Relaxed surfaces of TiGeMn2 (Fm-3m)

Miller indices refer to the conventional cell with roughly a = 6.0 Å. A slab's termination, or an adsorbate's site, needn't be the most stable one. Unless it was free, the lattice is the bulk crystal's, which may come from another functional.

A (100) slab (4 Ge, 8 Mn and 4 Ti atoms, net moment 21.7 μB), relaxed in r2SCAN with the first 8 atoms held:
16
Lattice="4.2956 0 0 0 4.2956 0 0 0 25.331" pbc="T T F"
Ge 0 0 10.387
Ti 2.148 2.148 10.387
Mn 2.148 0 11.906
Mn 0 2.148 11.906
Ti 0 0 13.425
Ge 2.148 2.148 13.425
Mn 2.148 0 14.944
Mn 0 2.148 14.944
Ti 0 0 7.202
Ge 2.148 2.148 7.379
Mn 2.148 0 8.81
Mn 0 2.148 8.81
Ge 0 0 16.465
Ti 2.148 2.148 16.484
Mn 2.148 0 18.093
Mn 0 2.148 18.093

A (110) slab (5 Ge, 10 Mn and 5 Ti atoms, net moment 26.4 μB), relaxed in r2SCAN:
20
Lattice="4.2956 0 0 0 6.0748 0 0 0 23.2911" pbc="T T F"
Ti 0 0 7.282
Mn 2.148 1.528 7.322
Mn 2.148 4.547 7.322
Ge 0 3.037 7.414
Ge 2.148 0 9.521
Mn 0 1.457 9.482
Ti 2.148 3.037 9.483
Mn 0 4.618 9.482
Ti 0 0 11.646
Mn 2.148 1.548 11.646
Ge 0 3.037 11.646
Mn 2.148 4.527 11.646
Ge 2.148 0 13.77
Mn 0 1.457 13.809
Ti 2.148 3.037 13.808
Mn 0 4.618 13.809
Ge 0 3.037 15.877
Ti 0 0 16.009
Mn 2.148 1.528 15.969
Mn 2.148 4.547 15.969

A (111) slab (3 Ge, 6 Mn and 3 Ti atoms, net moment 15.4 μB), relaxed in r2SCAN with the first 4 atoms held:
12
Lattice="4.2956 0 0 -2.1478 3.7201 0 0 0 24.3451" pbc="T T F"
Ti 0 2.48 10.857
Mn 2.148 1.24 11.734
Ge 0 0 12.611
Mn 0 2.48 13.488
Ti 0 0 7.38
Mn 0 2.48 8.38
Ge 2.148 1.24 9.003
Mn 0 0 9.9
Ti 2.148 1.24 14.395
Mn 0 0 15.358
Ge 0 2.48 16.126
Mn 2.148 1.24 16.953

A (210) slab (8 Ge, 16 Mn and 8 Ti atoms, net moment 43.6 μB), relaxed in r2SCAN with the first 12 atoms held:
32
Lattice="6.0748 0 0 -3.0374 6.7919 0 0 0 24.8878" pbc="T T F"
Mn 1.519 0.679 10.746
Mn 4.556 0.679 10.746
Ti 0 5.433 11.425
Ge 3.037 5.433 11.425
Mn -1.519 3.396 12.104
Mn 1.519 3.396 12.104
Ti 0 1.358 12.783
Ge 3.037 1.358 12.783
Mn -1.519 6.113 13.463
Mn 1.519 6.113 13.463
Ge 0 4.075 14.142
Ti 3.037 4.075 14.142
Ti 0 4.506 7.338
Ge 3.037 4.171 7.425
Mn 1.446 2.169 7.878
Mn 4.629 2.169 7.878
Ti 3.037 6.678 8.536
Ge 3.037 0.082 8.747
Mn -1.464 4.769 9.403
Mn 1.464 4.769 9.403
Ti 3.037 2.738 10.039
Ge 0 2.704 10.111
Mn 1.469 2.057 14.825
Mn 4.606 2.057 14.825
Ge 0 0.004 15.452
Ti 3.037 0.011 15.489
Mn -1.537 4.779 16.252
Mn 1.537 4.779 16.252
Ge 3.037 2.667 16.828
Ti 0 2.674 16.899
Mn 1.507 0.586 17.559
Mn 4.568 0.586 17.559
